Relaxed structures: R3m InSe(0001) on Imma MgB7(011)

8 cells of InSe(0001) on 3 of MgB7(011), with [10-10] along [1-11]; the film is strained by +3.9% and +1.2% in the plane and −1.6% along its normal. The learned potential PET-MAD placed the film on the substrate, for up to three pairs of terminations. DFT then relaxed up to 6 Å on each side of the interface, with the rest of the substrate held and the rest of the film rigid, and the same atoms of each slab alone.

The interface (252 B, 48 In, 36 Mg and 48 Se atoms), relaxed in r2SCAN+rVV10:
384
Lattice="-2.9772 6.5951 0 -14.8862 -6.5951 0 0 0 56" pbc="T T F"
B -12.758 -4.416 7.178
B -11.058 -4.418 7.173
B -16.263 0.401 7.222
B -13.506 0.41 7.223
B -10.309 0.401 7.222
B -7.551 0.41 7.223
B -4.354 0.401 7.222
B -1.597 0.41 7.223
B -9.781 2.179 7.178
B -8.08 2.177 7.173
B -3.826 2.179 7.178
B -2.126 2.177 7.173
Mg -11.886 -2.177 7.321
Mg -5.931 -2.177 7.321
Mg -2.954 4.418 7.321
B -14.888 -0.608 7.463
B -8.934 -0.608 7.463
B -2.979 -0.608 7.463
B -14.885 -6.306 7.753
B -11.908 0.289 7.753
B -5.954 0.289 7.753
B -15.796 -3.606 8.149
B -13.976 -3.606 8.148
B -9.841 -3.606 8.149
B -14.885 1.001 8.098
B -8.931 1.001 8.098
B -2.976 1.001 8.098
B -10.999 2.99 8.148
B -6.864 2.989 8.149
B -5.044 2.99 8.148
B -14.884 -2.066 8.388
B -8.93 -2.066 8.388
B -5.953 4.529 8.388
B -14.887 -4.876 8.971
B -11.91 1.719 8.971
B -5.955 1.719 8.971
B -16.335 -2.499 9.431
B -13.434 -2.501 9.428
B -10.38 -2.499 9.431
B -7.48 -2.501 9.428
B -7.403 4.096 9.431
B -4.503 4.094 9.428
Mg -16.4 -0.088 9.521
Mg -13.374 -0.091 9.52
Mg -10.445 -0.088 9.521
Mg -7.42 -0.091 9.52
Mg -4.491 -0.088 9.521
Mg -1.465 -0.091 9.52
B -11.908 -1.728 9.564
B -5.954 -1.728 9.564
B -2.977 4.867 9.564
B -13.42 -4.229 9.816
B -10.398 -4.228 9.818
B -10.442 2.366 9.816
B -7.421 2.367 9.818
B -4.488 2.366 9.816
B -1.466 2.367 9.818
B -11.908 -5.122 9.863
B -8.931 1.473 9.863
B -2.977 1.473 9.863
B -14.885 -1.788 10.236
B -8.931 -1.788 10.236
B -5.953 4.807 10.236
B -14.886 -4.616 10.811
B -11.908 1.979 10.811
B -5.954 1.979 10.811
B -15.804 -3.074 11.084
B -13.966 -3.074 11.082
B -9.85 -3.074 11.084
B -8.012 -3.074 11.082
B -14.887 -0.208 11.124
B -8.932 -0.208 11.124
B -2.978 -0.208 11.124
B -6.872 3.521 11.084
B -5.034 3.521 11.082
B -11.909 -1.039 11.165
B -5.955 -1.039 11.165
B -2.977 5.556 11.165
B -14.886 -5.957 11.898
B -11.909 0.638 11.898
B -5.955 0.638 11.898
B -16.392 -0.431 12.02
B -13.38 -0.431 12.02
B -10.438 -0.431 12.02
B -7.426 -0.431 12.02
B -4.483 -0.431 12.02
B -1.471 -0.431 12.02
Mg -11.909 -4.718 12.074
Mg -8.932 1.877 12.074
Mg -2.977 1.877 12.074
B -12.836 -2.189 12.17
B -10.982 -2.189 12.17
B -6.881 -2.189 12.17
B -5.027 -2.189 12.17
B -3.904 4.406 12.17
B -2.05 4.406 12.17
B -13.959 -6.11 13.44
B -12.836 0.485 13.44
B -10.982 0.485 13.44
B -6.881 0.485 13.44
B -5.027 0.485 13.44
B -0.927 0.485 13.44
Mg -14.886 -3.581 13.537
Mg -8.932 -3.581 13.537
Mg -5.955 3.014 13.537
B -16.392 -1.274 13.59
B -13.38 -1.274 13.59
B -10.438 -1.274 13.59
B -7.426 -1.274 13.59
B -4.483 -1.274 13.59
B -4.448 5.321 13.59
B -11.909 -2.342 13.712
B -5.955 -2.342 13.712
B -2.977 4.253 13.712
B -14.886 -1.445 14.448
B -8.932 -1.445 14.448
B -5.955 5.15 14.448
B -12.836 -5.25 14.548
B -11.909 -0.657 14.46
B -5.955 -0.657 14.46
B -13.959 1.345 14.548
B -9.859 1.345 14.548
B -8.005 1.345 14.548
B -3.904 1.345 14.548
B -2.05 1.345 14.548
B -2.977 5.938 14.46
B -11.909 -3.718 14.781
B -8.932 2.877 14.781
B -2.977 2.877 14.781
B -14.886 0.075 15.402
B -8.932 0.075 15.402
B -2.977 0.075 15.402
B -13.38 -4.1 15.786
B -10.438 -4.1 15.786
B -14.886 -3.226 15.832
B -8.932 -3.226 15.832
B -10.403 2.495 15.786
B -7.461 2.495 15.786
B -4.448 2.495 15.786
B -1.506 2.495 15.786
B -5.955 3.369 15.832
Mg -16.375 -1.667 16
Mg -13.398 -1.667 16
Mg -10.42 -1.667 16
Mg -7.443 -1.667 16
Mg -4.466 -1.667 16
Mg -4.466 4.928 16
B -13.38 -5.83 16.215
B -11.909 -0.108 16.169
B -5.955 -0.109 16.169
B -13.415 0.765 16.215
B -10.403 0.765 16.215
B -7.461 0.765 16.215
B -4.448 0.765 16.215
B -1.506 0.765 16.215
B -2.977 6.487 16.169
B -11.909 -3.41 16.599
B -8.932 3.185 16.599
B -2.977 3.185 16.599
B -14.886 0.383 17.22
B -8.932 0.383 17.22
B -2.977 0.383 17.22
B -12.836 -4.68 17.453
B -10.982 -4.68 17.453
B -14.886 -2.678 17.541
B -8.932 -2.678 17.541
B -9.859 1.915 17.453
B -8.005 1.915 17.453
B -3.904 1.915 17.453
B -2.05 1.915 17.453
B -5.955 3.917 17.541
B -11.909 -1.889 17.552
B -5.955 -1.889 17.552
B -2.977 4.706 17.552
B -14.886 -0.992 18.289
B -8.932 -0.993 18.289
B -2.977 -0.993 18.289
B -16.357 -2.061 18.41
B -13.415 -2.061 18.41
B -10.403 -2.061 18.41
B -7.461 -2.061 18.41
B -7.426 4.534 18.41
B -4.483 4.534 18.41
Mg -14.886 -6.348 18.464
Mg -11.909 0.247 18.464
Mg -5.955 0.247 18.464
B -15.813 -3.82 18.561
B -13.959 -3.82 18.561
B -9.859 -3.82 18.561
B -10.982 2.775 18.561
B -6.881 2.775 18.561
B -5.027 2.775 18.561
B -15.813 -1.145 19.831
B -13.959 -1.145 19.831
B -9.859 -1.145 19.831
B -8.005 -1.145 19.831
B -3.904 -1.145 19.831
B -5.027 5.45 19.831
Mg -11.909 -5.212 19.927
Mg -8.932 1.384 19.927
Mg -2.977 1.383 19.927
B -16.357 -2.904 19.981
B -13.415 -2.904 19.981
B -10.403 -2.904 19.981
B -7.461 -2.904 19.981
B -7.426 3.691 19.981
B -4.483 3.691 19.981
B -14.886 -3.972 20.102
B -11.909 2.623 20.102
B -5.955 2.623 20.102
B -14.89 -2.292 20.842
B -8.937 -2.299 20.844
B -8.93 3.538 20.845
B -5.956 4.299 20.839
B -11.901 -3.071 20.856
B -16.934 -0.262 20.928
B -12.834 -0.262 20.916
B -10.982 -0.27 20.927
B -6.873 -0.272 20.915
B -5.019 -0.271 20.929
B -0.935 -0.259 20.928
B -2.978 3.538 20.85
B -14.885 -5.327 21.171
B -11.908 1.269 21.172
B -5.949 1.261 21.164
B -11.914 -1.544 21.765
B -5.952 -1.549 21.773
B -2.978 5.06 21.775
B -13.421 -5.723 22.194
B -13.371 0.877 22.171
B -10.453 0.859 22.201
B -7.409 0.862 22.166
B -4.493 0.879 22.192
B -1.47 0.882 22.19
B -11.901 -4.886 22.276
B -8.928 1.673 22.295
B -2.989 1.74 22.291
Mg -16.379 -3.26 22.45
Mg -13.434 -3.293 22.394
Mg -7.488 -3.315 22.388
Mg -7.462 3.32 22.435
Mg -4.475 3.336 22.445
Mg -10.458 -3.235 22.516
B -14.895 -1.681 22.51
B -8.936 -1.672 22.51
B -5.962 4.903 22.494
B -13.37 -0.853 22.555
B -10.457 -0.857 22.592
B -7.403 -0.858 22.554
B -4.494 -0.851 22.586
B -16.4 -0.846 22.591
B -4.436 5.745 22.579
B -14.885 -5.039 22.994
B -11.923 1.542 23.01
B -5.954 1.554 22.982
B -11.928 -1.25 23.598
B -5.957 -1.255 23.603
B -2.971 5.356 23.59
B -16.953 0.281 23.841
B -12.833 0.287 23.807
B -11.014 0.258 23.835
B -6.839 0.286 23.794
B -5.035 0.277 23.846
B -0.896 0.286 23.821
B -14.929 -3.579 24.049
B -6.007 3.024 24.027
B -12.017 -4.278 24.11
B -8.973 -3.609 24.114
B -9.002 2.289 24.096
B -3.055 2.352 24.072
B -6.039 -2.667 24.625
B -12.04 -2.649 24.592
Mg -2.942 -1.173 24.669
B -8.111 1.012 24.685
B -2.935 3.999 24.653
B -13.402 -3.566 24.77
Mg -8.356 -1.387 24.773
Mg -14.457 -1.331 24.769
B -14.074 1.061 24.766
B -2.058 1.169 24.751
B -7.54 2.927 24.841
B -4.522 2.866 24.831
B -10.39 2.994 24.763
B -12.844 -5.6 24.944
B -10.539 -3.743 24.885
B -9.835 0.935 24.889
B -1.583 2.887 24.857
B -3.912 1.06 24.964
Se -4.135 4.276 26.373
Se -13.828 -5.351 26.878
Se -7.247 2.769 26.94
Se -10.581 -3.368 27.005
Se -3.715 0.735 27.048
Se -10.449 0.977 26.962
In -1.573 2.787 27.197
Se -7.274 -1.281 27.27
Se -13.882 -1.041 27.345
In -12.928 -3.339 28.328
In -16.42 -1.118 28.331
In -12.762 1.09 28.349
In -9.65 -1.168 28.378
In -6.032 0.794 28.39
In -9.434 3.021 28.363
In -6.137 4.897 28.352
In -1.915 1.956 30.606
In -13.158 -3.03 31.108
In -9.425 -1.341 31.148
In -16.53 -0.476 31.057
In -5.632 0.316 31.119
In -12.77 1.129 31.131
In -9.023 2.796 31.113
In -5.271 4.487 31.124
Se -14.493 -4.924 32.273
Se -10.771 -3.275 32.273
Se -7.05 -1.626 32.273
Se -14.12 -0.802 32.273
Se -3.328 0.023 32.273
Se -10.399 0.847 32.273
Se -6.677 2.496 32.273
Se -2.956 4.144 32.273
Se -12.137 -5.205 35.346
Se -8.416 -3.557 35.346
Se -15.487 -2.732 35.346
Se -4.694 -1.908 35.346
Se -11.765 -1.084 35.346
Se -0.973 -0.259 35.346
Se -8.043 0.565 35.346
Se -4.322 2.214 35.346
In -14.497 -4.91 36.559
In -10.776 -3.261 36.559
In -7.054 -1.613 36.559
In -14.125 -0.788 36.559
In -3.333 0.036 36.559
In -10.404 0.86 36.559
In -6.682 2.509 36.559
In -2.961 4.158 36.559
In -14.496 -4.904 39.355
In -10.775 -3.255 39.355
In -7.053 -1.606 39.355
In -14.124 -0.782 39.355
In -3.332 0.043 39.355
In -10.403 0.867 39.355
In -6.681 2.516 39.355
In -2.959 4.165 39.355
Se -12.136 -5.199 40.569
Se -8.414 -3.55 40.569
Se -15.485 -2.725 40.569
Se -4.693 -1.901 40.569
Se -11.764 -1.077 40.569
Se -0.971 -0.252 40.569
Se -8.042 0.572 40.569
Se -4.321 2.221 40.569
Se -13.13 -3.007 43.641
Se -9.408 -1.358 43.641
Se -16.479 -0.534 43.641
Se -5.686 0.29 43.641
Se -12.758 1.115 43.641
Se -1.965 1.939 43.641
Se -9.036 2.764 43.641
Se -5.314 4.412 43.641
In -12.14 -5.185 44.854
In -8.419 -3.536 44.854
In -15.49 -2.712 44.854
In -4.697 -1.887 44.854
In -11.768 -1.063 44.854
In -0.976 -0.239 44.854
In -8.047 0.586 44.854
In -4.325 2.235 44.854
In -12.145 -5.184 47.65
In -8.424 -3.536 47.65
In -15.495 -2.711 47.65
In -4.702 -1.887 47.65
In -11.773 -1.062 47.65
In -0.981 -0.238 47.65
In -8.052 0.586 47.65
In -4.33 2.235 47.65
Se -13.134 -3.007 48.867
Se -9.413 -1.358 48.867
Se -16.484 -0.534 48.867
Se -5.691 0.29 48.867
Se -12.762 1.115 48.867
Se -1.97 1.939 48.867
Se -9.041 2.764 48.867
Se -5.319 4.412 48.867

The strained slab of R3m InSe(0001) alone (48 In and 48 Se atoms), relaxed in r2SCAN+rVV10:
96
Lattice="-2.9772 6.5951 0 -14.8862 -6.5951 0 0 0 35.84" pbc="T T F"
Se -14.629 -4.909 7.015
Se -10.909 -3.262 7.015
Se -7.185 -1.612 7.014
Se -14.257 -0.789 7.013
Se -3.466 0.038 7.012
Se -10.535 0.861 7.014
Se -6.814 2.51 7.013
Se -3.091 4.159 7.014
In -13.268 -2.965 8.228
In -9.548 -1.318 8.228
In -16.617 -0.492 8.228
In -5.824 0.333 8.228
In -12.896 1.156 8.227
In -2.103 1.98 8.229
In -9.174 2.805 8.227
In -5.452 4.455 8.227
In -13.272 -2.962 11.024
In -9.551 -1.313 11.025
In -16.622 -0.489 11.025
In -5.829 0.335 11.024
In -12.9 1.16 11.024
In -2.108 1.985 11.025
In -9.179 2.809 11.025
In -5.457 4.457 11.024
Se -14.633 -4.907 12.235
Se -10.912 -3.258 12.235
Se -7.19 -1.609 12.235
Se -14.261 -0.785 12.235
Se -3.469 0.039 12.235
Se -10.54 0.864 12.235
Se -6.818 2.513 12.235
Se -3.097 4.161 12.235
Se -12.278 -5.189 15.307
Se -8.556 -3.54 15.307
Se -15.627 -2.715 15.307
Se -4.835 -1.891 15.307
Se -11.906 -1.067 15.307
Se -1.113 -0.242 15.307
Se -8.184 0.582 15.307
Se -4.463 2.231 15.307
In -14.638 -4.893 16.52
In -10.917 -3.245 16.52
In -7.195 -1.596 16.52
In -14.266 -0.771 16.52
In -3.474 0.053 16.52
In -10.544 0.877 16.52
In -6.823 2.526 16.52
In -3.101 4.175 16.52
In -14.637 -4.887 19.316
In -10.915 -3.238 19.316
In -7.194 -1.589 19.316
In -14.265 -0.765 19.316
In -3.472 0.059 19.316
In -10.543 0.884 19.316
In -6.822 2.533 19.316
In -3.1 4.181 19.316
Se -12.276 -5.182 20.53
Se -8.555 -3.533 20.53
Se -15.626 -2.709 20.53
Se -4.833 -1.884 20.53
Se -11.904 -1.06 20.53
Se -1.112 -0.235 20.53
Se -8.183 0.589 20.53
Se -4.461 2.238 20.53
Se -13.27 -2.99 23.602
Se -9.549 -1.342 23.602
Se -16.62 -0.517 23.602
Se -5.827 0.307 23.602
Se -12.898 1.132 23.602
Se -2.106 1.956 23.602
Se -9.177 2.78 23.602
Se -5.455 4.429 23.602
In -12.281 -5.168 24.815
In -8.56 -3.519 24.815
In -15.631 -2.695 24.815
In -4.838 -1.871 24.815
In -11.909 -1.046 24.815
In -1.117 -0.222 24.815
In -8.188 0.603 24.815
In -4.466 2.251 24.815
In -12.286 -5.168 27.612
In -8.565 -3.519 27.612
In -15.636 -2.695 27.612
In -4.843 -1.87 27.612
In -11.914 -1.046 27.612
In -1.121 -0.221 27.612
In -8.193 0.603 27.612
In -4.471 2.252 27.612
Se -13.275 -2.99 28.828
Se -9.554 -1.342 28.828
Se -16.625 -0.517 28.828
Se -5.832 0.307 28.828
Se -12.903 1.131 28.828
Se -2.111 1.956 28.828
Se -9.182 2.78 28.828
Se -5.46 4.429 28.828
